Relaxed structures from a DFT study of these cases:
- MoO2Cl2 adsorbed on a full inhibitor layer of butyl(dimethylamino)dimethylsilane (bound by SiMe2(nBu)(NMe2) → SiC8H20N* + ½ H2; 2.0 per nm²) on bare Mo(110)
- the reaction MoO2Cl2 → MoO2Cl* + Cl* at a full inhibitor layer of butyl(dimethylamino)dimethylsilane (bound by SiMe2(nBu)(NMe2) → SiC8H20N* + ½ H2; 2.0 per nm²) on bare Mo(110)
- MoO2Cl2 adsorbed on a full inhibitor layer of butyl(dimethylamino)dimethylsilane (bound by SiMe2(nBu)(NMe2) → SiC8H20N* + ½ H2; 2.0 per nm²), less one molecule per cell, on bare Mo(110)
- the reaction MoO2Cl2 → MoO2Cl* + Cl* at a full inhibitor layer of butyl(dimethylamino)dimethylsilane (bound by SiMe2(nBu)(NMe2) → SiC8H20N* + ½ H2; 2.0 per nm²), less one molecule per cell, on bare Mo(110)

They can include metastable forms and reference structures, such as a clean host or a free molecule. Learned potentials proposed many of the starting structures, and made any amorphous part.

A slab (C16Cl2H40Mo89N2O2Si2), relaxed in r2SCAN+rVV10 with the first 44 atoms held:
153
Lattice="12.9631 0 0 -6.1003 11.8623 0 0 0 25" pbc="T T F"
Mo 6.482 0 6
Mo 9.15 0.539 6
Mo 11.819 1.078 6
Mo 1.525 1.618 6
Mo 4.194 2.157 6
Mo 6.863 2.696 6
Mo 9.532 3.235 6
Mo -0.762 3.774 6
Mo 1.906 4.314 6
Mo 4.575 4.853 6
Mo 7.244 5.392 6
Mo -3.05 5.931 6
Mo -0.381 6.47 6
Mo 2.288 7.01 6
Mo 4.957 7.549 6
Mo 7.625 8.088 6
Mo -2.669 8.627 6
Mo 0 9.166 6
Mo 2.669 9.706 6
Mo 5.338 10.245 6
Mo -4.957 10.784 6
Mo -2.288 11.323 6
Mo 0 0 8.223
Mo 2.669 0.539 8.223
Mo 5.338 1.078 8.223
Mo 8.007 1.618 8.223
Mo 10.676 2.157 8.223
Mo 0.381 2.696 8.223
Mo 3.05 3.235 8.223
Mo 5.719 3.774 8.223
Mo 8.388 4.314 8.223
Mo -1.906 4.853 8.223
Mo 0.763 5.392 8.223
Mo 3.431 5.931 8.223
Mo 6.1 6.47 8.223
Mo 8.769 7.01 8.223
Mo -1.525 7.549 8.223
Mo 1.144 8.088 8.223
Mo 3.813 8.627 8.223
Mo 6.482 9.166 8.223
Mo -3.813 9.706 8.223
Mo -1.144 10.245 8.223
Mo 1.525 10.784 8.223
Mo 4.194 11.323 8.223
Mo 4.569 4.864 10.446
Mo -0.35 6.479 10.449
Mo 2.285 7.021 10.446
Mo 4.922 7.578 10.418
Mo -2.289 11.332 10.447
Mo 9.161 0.542 10.468
Mo 11.821 1.079 10.464
Mo 1.518 1.617 10.451
Mo 4.191 2.149 10.463
Mo 6.886 2.688 10.475
Mo 9.532 3.213 10.453
Mo -0.783 3.787 10.457
Mo 1.909 4.32 10.458
Mo 7.251 5.38 10.465
Mo -3.039 5.942 10.474
Mo 7.618 8.096 10.455
Mo -2.673 8.623 10.477
Mo -0.01 9.168 10.467
Mo 2.64 9.709 10.467
Mo 5.343 10.255 10.453
Mo -4.96 10.777 10.465
Mo 0.37 11.858 10.475
Mo 12.945 0.024 12.634
Mo 2.651 0.547 12.624
Mo 5.241 0.972 12.589
Mo 0.448 2.678 12.576
Mo 3.061 3.21 12.613
Mo 8.439 4.344 12.595
Mo -1.85 4.871 12.556
Mo 0.779 5.392 12.58
Mo 3.5 5.899 12.59
Mo 6.11 6.509 12.584
Mo -1.555 7.587 12.603
Mo 3.842 8.631 12.554
Mo 6.5 9.193 12.622
Mo -3.851 9.666 12.575
Mo 1.506 10.816 12.587
Mo 4.188 11.345 12.583
Mo 7.939 1.647 12.667
Mo 10.678 2.119 12.684
Mo 5.684 3.717 12.685
Mo 1.196 8.077 12.686
Mo -1.123 10.181 12.696
Mo 8.775 6.984 12.767
O 7.269 3.307 14.003
O 8.761 5.609 14.31
C 0.688 1.176 14.441
H 0.867 2.307 14.533
Mo 6.838 5.288 14.561
C -1.52 8.976 14.594
Cl 3.976 4.336 14.663
H -1.843 7.887 14.663
H 1.624 0.808 14.914
H 1.534 5.802 14.867
H 6.668 9.827 14.953
N 10.922 2.198 15.105
H 10.48 4.273 15.089
N 1.207 7.893 15.056
H -2.382 9.459 15.079
H 1.223 11.119 15.148
H -0.741 3.883 15.166
H -0.165 6.274 15.192
H 4.578 11.01 15.247
H 3.276 7.458 15.251
H 2.87 9.187 15.31
H 9.272 0.887 15.427
C 0.878 6.498 15.424
H 8.89 2.611 15.515
C -1.734 3.591 15.515
C 2.548 8.19 15.619
H -1.168 11.766 15.592
Si 12.232 1.049 15.665
Si -0.048 9.029 15.73
H 6.584 1.685 15.771
C 9.636 1.856 15.767
H -4.356 8.529 15.885
C 6.337 10.024 15.995
C 0.68 10.728 16.026
C 5.374 11.216 15.982
H 5.811 9.118 16.309
H -4.761 11.016 16.399
C -0.429 11.714 16.407
H 4.205 2.16 16.528
H 1.061 6.307 16.489
Cl 6.095 6.332 16.511
H -1.78 3.703 16.606
C 6.166 1.264 16.693
H 2.54 8.134 16.717
C 7.602 10.203 16.826
H 1.42 10.666 16.836
H 9.749 1.84 16.861
C -4.518 8.937 16.889
H 4.866 11.285 16.955
C 5.053 2.16 17.217
H 0.371 2.682 17.211
C -0.124 1.714 17.316
H 5.381 3.195 17.335
H -3.542 9.131 17.339
H -0.973 11.343 17.285
H 6.99 1.223 17.417
H -1.095 7.443 17.373
C -0.513 8.366 17.428
H 7.948 8.159 17.468
H 0.606 1.021 17.739
H 7.333 10.521 17.841
H -1.13 9.103 17.949
H -0.93 1.823 18.048
H 0.363 8.18 18.056
H 4.693 1.807 18.188

A slab (C16Cl2H40Mo89N2O2Si2), relaxed in r2SCAN+rVV10 with the first 44 atoms held:
153
Lattice="12.9631 0 0 -6.1003 11.8623 0 0 0 25" pbc="T T F"
Mo 6.482 0 6
Mo 9.15 0.539 6
Mo 11.819 1.078 6
Mo 1.525 1.618 6
Mo 4.194 2.157 6
Mo 6.863 2.696 6
Mo 9.532 3.235 6
Mo -0.762 3.774 6
Mo 1.906 4.314 6
Mo 4.575 4.853 6
Mo 7.244 5.392 6
Mo -3.05 5.931 6
Mo -0.381 6.47 6
Mo 2.288 7.01 6
Mo 4.957 7.549 6
Mo 7.625 8.088 6
Mo -2.669 8.627 6
Mo 0 9.166 6
Mo 2.669 9.706 6
Mo 5.338 10.245 6
Mo -4.957 10.784 6
Mo -2.288 11.323 6
Mo 0 0 8.223
Mo 2.669 0.539 8.223
Mo 5.338 1.078 8.223
Mo 8.007 1.618 8.223
Mo 10.676 2.157 8.223
Mo 0.381 2.696 8.223
Mo 3.05 3.235 8.223
Mo 5.719 3.774 8.223
Mo 8.388 4.314 8.223
Mo -1.906 4.853 8.223
Mo 0.763 5.392 8.223
Mo 3.431 5.931 8.223
Mo 6.1 6.47 8.223
Mo 8.769 7.01 8.223
Mo -1.525 7.549 8.223
Mo 1.144 8.088 8.223
Mo 3.813 8.627 8.223
Mo 6.482 9.166 8.223
Mo -3.813 9.706 8.223
Mo -1.144 10.245 8.223
Mo 1.525 10.784 8.223
Mo 4.194 11.323 8.223
Mo 9.546 3.204 10.434
Mo 1.895 4.313 10.446
Mo 4.933 7.56 10.432
Mo 7.624 8.093 10.449
Mo 5.345 10.244 10.449
Mo -2.285 11.323 10.447
Mo 9.163 0.537 10.457
Mo 11.827 1.078 10.466
Mo 1.517 1.611 10.456
Mo 4.2 2.149 10.455
Mo 6.879 2.689 10.478
Mo -0.783 3.778 10.454
Mo 4.571 4.849 10.464
Mo 7.244 5.395 10.482
Mo -3.034 5.925 10.452
Mo -0.361 6.476 10.459
Mo 2.291 7.002 10.47
Mo -2.67 8.622 10.472
Mo -0.006 9.16 10.469
Mo 2.644 9.698 10.469
Mo -4.955 10.787 10.463
Mo 0.381 11.859 10.466
Mo 3.808 8.65 12.55
Mo 12.925 0.012 12.636
Mo 2.627 0.537 12.627
Mo 5.236 1.013 12.578
Mo 0.443 2.676 12.577
Mo 3.093 3.234 12.57
Mo 8.466 4.347 12.603
Mo -1.869 4.873 12.588
Mo 0.806 5.369 12.595
Mo 3.449 5.867 12.585
Mo 6.103 6.549 12.579
Mo -1.565 7.563 12.598
Mo 6.479 9.182 12.574
Mo -3.851 9.711 12.573
Mo 1.494 10.818 12.578
Mo 4.186 11.357 12.577
Mo 7.942 1.654 12.681
Mo 10.68 2.122 12.701
Mo 1.183 8.077 12.702
Mo -1.124 10.19 12.673
Mo 5.643 3.716 12.752
Mo 8.734 7.008 12.761
O 7.3 3.218 13.952
O 5.55 5.253 14.16
C 0.734 1.138 14.427
H 0.916 2.267 14.531
Mo 7.48 5.388 14.595
H -1.784 7.911 14.648
C -1.552 9.016 14.552
H 1.662 0.753 14.905
H 1.513 5.875 14.998
H -2.445 9.446 15.035
N 10.982 2.174 15.093
H 10.574 4.256 15.062
N 1.156 7.964 15.083
H 4.97 10.762 15.143
H 1.242 11.186 15.123
H -0.659 3.835 15.235
H -0.198 6.329 15.247
Cl 8.569 7.456 15.206
H 4.98 0.061 15.299
H 3.221 7.544 15.293
H 2.815 9.272 15.326
H 9.362 0.825 15.381
H 8.932 2.546 15.462
C -1.673 3.559 15.529
C 0.832 6.583 15.506
C 2.489 8.281 15.646
Si 12.282 1.023 15.666
C 9.685 1.808 15.726
Si -0.101 9.13 15.712
H 6.767 1.742 15.769
H 4.375 2.459 15.795
H 5.623 8.314 16.019
H 7.268 10.054 16.019
C 0.622 10.839 15.97
C 5.422 11.212 16.041
C -0.498 11.858 16.21
C 6.096 1.393 16.56
H -1.791 3.671 16.613
H 0.974 6.451 16.586
C 4.957 2.389 16.722
H 2.473 8.242 16.745
C 6.398 10.212 16.671
H 4.599 11.383 16.747
H 9.769 1.806 16.822
Cl 8.059 4.663 16.794
H 1.296 10.808 16.837
H 5.337 3.386 16.952
C 5.738 8.864 16.963
H -1.174 11.503 16.999
H 0.456 2.646 17.203
C -0.03 1.673 17.303
H 4.723 9.048 17.337
H -1.186 7.591 17.366
C -0.624 8.526 17.411
H 6.698 1.353 17.477
H 4.275 2.087 17.523
H 6.786 10.625 17.609
H 0.721 0.977 17.684
H 7.538 7.877 17.676
H -1.282 9.271 17.865
C 6.501 8.026 17.979
H -0.812 1.759 18.062
H 6.059 7.035 18.099
H 0.222 8.387 18.09
H 6.504 8.517 18.955

A slab (C16H40Mo88N2Si2), relaxed in r2SCAN+rVV10 with the first 44 atoms held:
148
Lattice="12.9631 0 0 -6.1003 11.8623 0 0 0 25" pbc="T T F"
Mo 6.482 0 6
Mo 9.15 0.539 6
Mo 11.819 1.078 6
Mo 1.525 1.618 6
Mo 4.194 2.157 6
Mo 6.863 2.696 6
Mo 9.532 3.235 6
Mo -0.762 3.774 6
Mo 1.906 4.314 6
Mo 4.575 4.853 6
Mo 7.244 5.392 6
Mo -3.05 5.931 6
Mo -0.381 6.47 6
Mo 2.288 7.01 6
Mo 4.957 7.549 6
Mo 7.625 8.088 6
Mo -2.669 8.627 6
Mo 0 9.166 6
Mo 2.669 9.706 6
Mo 5.338 10.245 6
Mo -4.957 10.784 6
Mo -2.288 11.323 6
Mo 0 0 8.223
Mo 2.669 0.539 8.223
Mo 5.338 1.078 8.223
Mo 8.007 1.618 8.223
Mo 10.676 2.157 8.223
Mo 0.381 2.696 8.223
Mo 3.05 3.235 8.223
Mo 5.719 3.774 8.223
Mo 8.388 4.314 8.223
Mo -1.906 4.853 8.223
Mo 0.763 5.392 8.223
Mo 3.431 5.931 8.223
Mo 6.1 6.47 8.223
Mo 8.769 7.01 8.223
Mo -1.525 7.549 8.223
Mo 1.144 8.088 8.223
Mo 3.813 8.627 8.223
Mo 6.482 9.166 8.223
Mo -3.813 9.706 8.223
Mo -1.144 10.245 8.223
Mo 1.525 10.784 8.223
Mo 4.194 11.323 8.223
Mo 9.169 0.549 10.462
Mo 11.829 1.08 10.47
Mo 1.522 1.617 10.469
Mo 4.197 2.159 10.46
Mo 6.87 2.693 10.457
Mo 9.531 3.227 10.453
Mo -0.783 3.773 10.462
Mo 1.898 4.317 10.46
Mo 4.574 4.858 10.456
Mo 7.245 5.387 10.455
Mo -3.042 5.927 10.458
Mo -0.361 6.47 10.461
Mo 2.288 7.018 10.453
Mo 4.949 7.551 10.456
Mo 7.622 8.088 10.461
Mo -2.667 8.628 10.468
Mo -0.008 9.165 10.47
Mo 2.651 9.695 10.464
Mo 5.345 10.248 10.455
Mo -4.958 10.775 10.464
Mo -2.286 11.331 10.464
Mo 0.375 11.86 10.455
Mo 2.685 0.557 12.593
Mo 5.315 1.079 12.595
Mo 7.995 1.611 12.585
Mo 0.452 2.676 12.595
Mo 3.105 3.276 12.596
Mo 5.723 3.775 12.605
Mo 8.363 4.327 12.578
Mo -1.919 4.857 12.586
Mo 0.776 5.387 12.585
Mo 3.454 5.921 12.579
Mo 6.095 6.47 12.603
Mo 8.715 6.968 12.595
Mo -1.595 7.563 12.589
Mo 3.822 8.633 12.586
Mo 6.504 9.164 12.595
Mo -3.822 9.685 12.602
Mo -1.124 10.224 12.65
Mo 1.501 10.79 12.578
Mo 4.22 11.318 12.58
Mo 12.944 0.022 12.654
Mo 10.653 2.138 12.714
Mo 1.16 8.109 12.715
C 0.572 1.182 14.514
C -1.756 9.063 14.495
H 0.8 2.299 14.598
H -1.968 7.942 14.582
H 1.479 0.769 14.997
H -2.67 9.462 14.977
N 10.799 2.217 15.112
H 10.387 4.294 15.059
H 1.407 5.96 15.071
N 0.983 8.035 15.114
H -0.85 3.885 15.229
H -0.322 6.361 15.232
H 4.651 10.872 15.172
H 1.017 11.242 15.186
H 4.702 0.068 15.39
H 9.165 0.883 15.388
H 8.741 2.603 15.392
H 3.041 7.661 15.404
H 2.61 9.378 15.39
H 7.06 10.174 15.383
C 11.104 3.603 15.535
C 0.684 6.648 15.541
H 6.44 1.785 15.626
H 5.321 8.456 15.63
Si 12.092 1.067 15.697
C 9.489 1.871 15.717
C 2.289 8.39 15.722
Si -0.32 9.18 15.69
H 4.055 2.462 15.924
H 7.693 7.76 15.924
C 0.389 10.886 16.018
C 5.275 11.223 16.01
C 5.373 0.045 16.266
C 6.39 10.2 16.258
C 5.878 1.461 16.513
C 5.883 8.785 16.515
H 11.006 3.722 16.622
H 0.778 6.535 16.629
H 9.541 1.894 16.816
C 4.744 2.442 16.775
C 7.014 7.801 16.782
H 2.234 8.373 16.821
H 5.115 3.46 16.915
H 6.636 6.79 16.942
H 1.044 10.829 16.898
H 4.613 11.276 16.885
H 7.013 10.519 17.103
H -1.349 11.59 17.113
H 0.229 2.638 17.319
H -1.447 7.607 17.292
H 6.585 1.459 17.351
C -0.306 1.689 17.381
C -0.901 8.549 17.366
H 5.176 8.795 17.354
H 4.176 2.161 17.666
H 7.593 8.091 17.663
H 0.384 0.958 17.812
H -1.585 9.283 17.799
H 11.83 1.807 18.087
H -0.08 8.415 18.076

A slab (C16Cl2H40Mo89N2O2Si2), relaxed in r2SCAN+rVV10 with the first 44 atoms held:
153
Lattice="12.9631 0 0 -6.1003 11.8623 0 0 0 25" pbc="T T F"
Mo 6.482 0 6
Mo 9.15 0.539 6
Mo 11.819 1.078 6
Mo 1.525 1.618 6
Mo 4.194 2.157 6
Mo 6.863 2.696 6
Mo 9.532 3.235 6
Mo -0.762 3.774 6
Mo 1.906 4.314 6
Mo 4.575 4.853 6
Mo 7.244 5.392 6
Mo -3.05 5.931 6
Mo -0.381 6.47 6
Mo 2.288 7.01 6
Mo 4.957 7.549 6
Mo 7.625 8.088 6
Mo -2.669 8.627 6
Mo 0 9.166 6
Mo 2.669 9.706 6
Mo 5.338 10.245 6
Mo -4.957 10.784 6
Mo -2.288 11.323 6
Mo 0 0 8.223
Mo 2.669 0.539 8.223
Mo 5.338 1.078 8.223
Mo 8.007 1.618 8.223
Mo 10.676 2.157 8.223
Mo 0.381 2.696 8.223
Mo 3.05 3.235 8.223
Mo 5.719 3.774 8.223
Mo 8.388 4.314 8.223
Mo -1.906 4.853 8.223
Mo 0.763 5.392 8.223
Mo 3.431 5.931 8.223
Mo 6.1 6.47 8.223
Mo 8.769 7.01 8.223
Mo -1.525 7.549 8.223
Mo 1.144 8.088 8.223
Mo 3.813 8.627 8.223
Mo 6.482 9.166 8.223
Mo -3.813 9.706 8.223
Mo -1.144 10.245 8.223
Mo 1.525 10.784 8.223
Mo 4.194 11.323 8.223
Mo 9.55 3.191 10.426
Mo -0.784 3.774 10.447
Mo 1.912 4.318 10.447
Mo -3.039 5.931 10.444
Mo -0.35 6.471 10.436
Mo 6.483 0.001 10.46
Mo 9.167 0.538 10.458
Mo 11.83 1.078 10.473
Mo 1.521 1.613 10.459
Mo 4.196 2.158 10.455
Mo 6.874 2.694 10.471
Mo 4.575 4.872 10.465
Mo 7.259 5.399 10.464
Mo 2.293 7.028 10.476
Mo 4.927 7.561 10.453
Mo 7.612 8.091 10.478
Mo -2.684 8.621 10.457
Mo -0.011 9.156 10.471
Mo 2.638 9.708 10.461
Mo 5.338 10.241 10.459
Mo -4.969 10.788 10.456
Mo -2.292 11.312 10.455
Mo 8.494 4.301 12.544
Mo 12.941 0 12.649
Mo 2.631 0.568 12.624
Mo 5.238 1.03 12.575
Mo 0.458 2.707 12.561
Mo 3.142 3.296 12.601
Mo -1.871 4.851 12.567
Mo 0.785 5.401 12.57
Mo 3.372 5.887 12.625
Mo -1.568 7.553 12.562
Mo 3.841 8.664 12.593
Mo 6.557 9.202 12.596
Mo -3.796 9.682 12.631
Mo -1.158 10.252 12.631
Mo 1.498 10.814 12.559
Mo 4.195 11.323 12.574
Mo 7.949 1.629 12.668
Mo 10.692 2.103 12.702
Mo 5.714 3.716 12.691
Mo 6.134 6.398 12.701
Mo 1.074 8.135 12.745
Mo 8.762 7 12.79
O 7.324 3.253 13.97
C 0.765 1.221 14.4
C -2.05 9.075 14.354
H 0.94 2.353 14.496
Cl 4.399 7.098 14.52
H -2.113 7.936 14.488
Mo 7.473 5.265 14.611
O 8.634 6.696 14.751
H -3.041 9.37 14.787
H 1.7 0.849 14.873
N 10.951 2.146 15.111
H 10.34 4.176 15.084
H -0.857 3.935 15.193
N 0.72 8.347 15.232
H 5.241 10.733 15.255
H 0.34 11.522 15.292
H 3.934 0.06 15.356
H 9.464 0.661 15.447
H 1.493 6.383 15.403
H -0.277 6.475 15.392
H 8.873 2.332 15.506
C -1.827 3.559 15.531
H 6.522 8.579 15.478
H 2.091 9.961 15.473
H 5.562 1.928 15.574
H 3.144 2.498 15.648
Si 12.352 1.11 15.676
Si -0.758 9.325 15.694
C 9.703 1.674 15.773
C 0.631 6.959 15.757
H 2.765 8.358 15.772
H -5.156 10.62 15.774
C 1.884 8.98 15.905
C -0.3 11.102 16.08
C 5.745 11.223 16.101
C 4.574 0.145 16.25
C 4.953 1.61 16.433
C 6.768 8.903 16.501
C 6.997 10.411 16.485
C 3.749 2.526 16.563
H 11.065 3.667 16.62
H 4.056 3.561 16.719
H 7.709 8.396 16.738
Cl 6.686 4.706 16.758
H 9.81 1.691 16.867
H 0.632 6.947 16.854
H 5.029 11.236 16.93
H 1.707 9.087 16.985
H 0.295 11.116 17.003
H 0.458 2.86 17.129
H -1.871 7.595 17.127
H -2.137 11.674 17.099
H 4.71 8.876 17.198
H 5.604 1.717 17.308
C 0.018 1.872 17.273
C -1.472 8.601 17.27
H 3.108 2.226 17.397
H 5.586 7.366 17.463
C 5.681 8.453 17.464
H 7.353 10.736 17.47
H -2.306 9.235 17.586
H 0.799 1.227 17.682
H -0.768 1.953 18.029
H -0.753 8.576 18.093
H 5.914 8.771 18.485
